Relaxed surfaces of Cs2Ir3Sb3 (P63/mcm)

Miller indices refer to the conventional cell with roughly a = 7.0 Å, c = 13.1 Å. A slab's termination, or an adsorbate's site, needn't be the most stable one. Unless it was free, the lattice is the bulk crystal's, which may come from another functional.

A (0001) slab (4 Cs, 6 Ir and 6 Sb atoms), relaxed in r2SCAN+rVV10:
16
Lattice="6.9679 0 0 -3.484 6.0344 0 0 0 29.4342" pbc="T T F"
Cs 3.484 2.011 8.473
Sb 1.424 2.539 11.447
Sb -1.997 3.531 11.447
Sb 0.573 5.998 11.447
Ir 1.541 0.015 11.451
Ir 6.184 1.327 11.451
Ir 2.727 4.692 11.451
Cs 3.484 2.011 14.678
Cs 0 4.023 14.756
Sb 2.911 0.036 17.987
Ir 0.757 1.342 17.983
Sb 5.481 2.503 17.987
Sb 2.06 3.495 17.987
Ir -2.7 4.708 17.983
Ir 1.943 6.019 17.983
Cs 0 4.023 20.961

A (11-22) slab (16 Cs, 24 Ir and 24 Sb atoms), relaxed in r2SCAN+rVV10 with the first 30 atoms held:
64
Lattice="12.0688 0 0 0 14.7975 0 0 0 27.6665" pbc="T T F"
Ir 4.702 6.634 11.438
Ir 7.367 6.634 11.438
Sb 2.523 13.71 12.045
Sb 9.546 13.71 12.045
Ir 0 13.671 12.117
Cs 4.023 2.477 12.296
Cs 8.046 2.477 12.296
Cs 2.011 9.876 12.296
Cs 10.057 9.876 12.296
Sb 2.523 6.042 12.548
Sb 9.546 6.042 12.548
Ir 0 6.081 12.476
Ir 4.702 13.117 13.155
Ir 7.367 13.117 13.155
Sb 6.034 5.625 13.329
Sb 0 12.486 14.337
Ir 1.333 4.994 14.512
Ir 10.736 4.994 14.512
Sb 3.512 12.069 15.118
Sb 8.557 12.069 15.118
Ir 6.034 12.03 15.191
Cs 2.011 0.837 15.37
Cs 10.057 0.837 15.37
Cs 4.023 8.235 15.37
Cs 8.046 8.235 15.37
Ir 6.034 4.44 15.549
Sb 3.512 4.401 15.622
Sb 8.557 4.401 15.622
Ir 1.333 11.477 16.228
Ir 10.736 11.477 16.228
Cs 2.284 11.884 8.477
Cs 9.784 11.884 8.477
Sb 0 1.619 8.614
Cs 3.046 4.514 8.657
Cs 9.022 4.514 8.657
Ir 1.323 8.601 8.831
Ir 10.746 8.601 8.831
Sb 3.581 0.615 9.077
Sb 8.488 0.615 9.077
Ir 6.034 0.553 9.223
Ir 6.034 7.416 9.374
Sb 3.66 8.085 9.524
Sb 8.409 8.085 9.524
Ir 1.336 0.155 10.181
Ir 10.733 0.155 10.181
Sb 0 7.187 10.283
Sb 6.034 13.908 11.185
Sb 0 4.203 16.482
Sb 6.034 10.924 17.383
Ir 4.698 3.159 17.485
Ir 7.37 3.159 17.485
Sb 2.374 10.027 18.143
Sb 9.694 10.027 18.143
Ir 0 10.696 18.293
Ir 0 2.76 18.443
Sb 2.453 2.698 18.59
Sb 9.616 2.698 18.59
Ir 4.711 9.51 18.836
Ir 7.357 9.51 18.836
Cs 2.988 13.597 19.009
Cs 9.081 13.597 19.009
Sb 6.034 1.694 19.053
Cs 3.75 6.227 19.189
Cs 8.319 6.227 19.189

A (10-12) slab (12 Cs, 18 Ir and 18 Sb atoms), relaxed in r2SCAN+rVV10 with the first 16 atoms held:
48
Lattice="6.9679 0 0 0 17.7783 0 0 0 28.9464" pbc="T T F"
Sb 5.511 0.709 12.621
Sb 4.94 9.598 12.621
Ir 2.715 8.79 13.495
Ir 0.769 17.679 13.495
Cs 0 4.124 13.735
Cs 3.484 13.013 13.735
Sb 0.571 7.885 14.473
Ir 5.023 7.885 14.473
Sb 2.913 16.775 14.473
Ir 5.429 16.775 14.473
Cs 3.484 2.758 15.212
Cs 0 11.647 15.212
Ir 2.715 6.981 15.452
Ir 0.769 15.87 15.452
Sb 4.94 6.173 16.326
Sb 5.511 15.062 16.326
Sb 2.123 4.527 7.906
Sb 1.361 13.416 7.906
Cs 3.509 0.37 8.088
Cs 6.943 9.26 8.088
Ir 4.245 3.754 8.991
Ir 6.207 12.643 8.991
Sb 6.439 3.022 9.929
Sb 4.012 11.911 9.929
Ir 1.966 3.018 9.956
Ir 1.518 11.907 9.956
Ir 4.285 2.212 11.07
Ir 6.167 11.101 11.07
Cs 3.456 6 11.545
Cs 0.028 14.889 11.545
Sb 2.019 1.332 11.841
Sb 1.465 10.221 11.841
Sb 1.465 5.55 17.106
Sb 2.019 14.439 17.106
Cs 0.028 0.882 17.402
Cs 3.456 9.771 17.402
Ir 6.167 4.669 17.877
Ir 4.285 13.559 17.877
Ir 1.518 3.864 18.99
Sb 4.012 3.859 19.017
Sb 6.439 12.749 19.017
Ir 1.966 12.753 18.99
Ir 6.207 3.128 19.956
Ir 4.245 12.017 19.956
Cs 6.943 6.511 20.859
Cs 3.509 15.4 20.859
Sb 1.361 2.354 21.041
Sb 2.123 11.244 21.041

A (10-10) slab (8 Cs, 12 Ir and 12 Sb atoms), relaxed in r2SCAN+rVV10 with the first 12 atoms held:
32
Lattice="6.9679 0 0 0 13.0542 0 0 0 27.4596" pbc="T T F"
Ir 2.715 3.264 12.045
Ir 4.253 9.791 12.045
Cs 0 0 12.724
Cs 0 6.527 12.724
Sb 4.94 3.264 13.235
Sb 2.028 9.791 13.235
Sb 1.456 3.264 14.224
Sb 5.511 9.791 14.224
Cs 3.484 0 14.736
Cs 3.484 6.527 14.736
Ir 6.199 3.264 15.414
Ir 0.769 9.791 15.414
Sb 4.821 3.264 8.141
Sb 2.147 9.791 8.141
Cs 0 0 8.491
Cs 0 6.527 8.491
Ir 2.734 3.264 9.477
Ir 4.234 9.791 9.477
Sb 0.552 3.264 10.677
Ir 5.031 3.264 10.688
Ir 1.937 9.791 10.688
Sb 6.416 9.791 10.677
Ir 1.547 3.264 16.772
Sb 4.036 3.264 16.782
Sb 2.932 9.791 16.782
Ir 5.421 9.791 16.772
Ir 6.218 3.264 17.983
Ir 0.75 9.791 17.983
Cs 3.484 0 18.968
Cs 3.484 6.527 18.968
Sb 1.337 3.264 19.319
Sb 5.631 9.791 19.319

A (11-21) slab (16 Cs, 24 Ir and 24 Sb atoms), relaxed in r2SCAN+rVV10 with the first 23 atoms held:
64
Lattice="12.0688 0 0 6.0344 13.5111 0 0 0 28.9048" pbc="T T F"
Sb 12.069 0.311 11.911
Cs 2.011 3.611 12.201
Cs 10.057 3.611 12.201
Sb 12.069 6.912 12.491
Sb 3.512 0.083 12.767
Ir 6.034 0.061 12.846
Sb 8.557 0.083 12.767
Ir 4.702 6.566 13.786
Ir 7.367 6.566 13.786
Cs 10.057 9.918 13.884
Cs 14.08 9.918 13.884
Ir 7.367 13.269 13.983
Ir 16.771 13.269 13.983
Ir 12.069 6.263 14.922
Sb 9.546 6.242 15.002
Sb 14.591 6.242 15.002
Sb 12.069 12.924 15.278
Cs 4.023 2.713 15.567
Cs 8.046 2.713 15.567
Sb 6.034 6.013 15.857
Sb 8.557 12.695 16.133
Sb 15.581 12.695 16.133
Ir 6.034 12.674 16.212
Cs 3.07 4.129 7.718
Cs 8.999 4.129 7.718
Sb 9.546 7.644 8.159
Sb 14.592 7.644 8.159
Ir 12.069 7.775 8.244
Sb 6.034 1.853 8.766
Sb 6.034 6.611 9.131
Sb 2.448 1.008 9.507
Sb 9.621 1.008 9.507
Ir 12.069 1.104 9.618
Cs 9.903 11.012 9.703
Cs 14.235 11.012 9.703
Ir 10.723 7.438 10.407
Ir 13.414 7.438 10.407
Ir 4.702 0.866 10.67
Ir 7.367 0.866 10.67
Ir 6.034 7.145 11.537
Sb 3.524 7.225 11.644
Sb 8.544 7.225 11.644
Ir 10.737 6.22 17.232
Ir 13.401 6.22 17.232
Cs 4.058 8.952 17.2
Cs 8.011 8.952 17.2
Ir 10.696 12.395 17.353
Ir 13.442 12.395 17.353
Ir 6.034 5.286 18.209
Sb 3.361 5.191 18.393
Sb 8.708 5.191 18.393
Sb 6.034 12.08 18.597
Sb 12.069 6.923 19.254
Sb 9.672 11.345 19.499
Sb 14.466 11.345 19.499
Ir 12.069 11.961 19.503
Cs 3.652 1.542 19.935
Cs 8.417 1.542 19.935
Ir 7.35 10.987 20.313
Ir 16.788 10.987 20.313
Ir 4.814 4.916 20.402
Ir 7.255 4.916 20.402
Cs 8.55 7.911 21.26
Cs 15.587 7.911 21.26
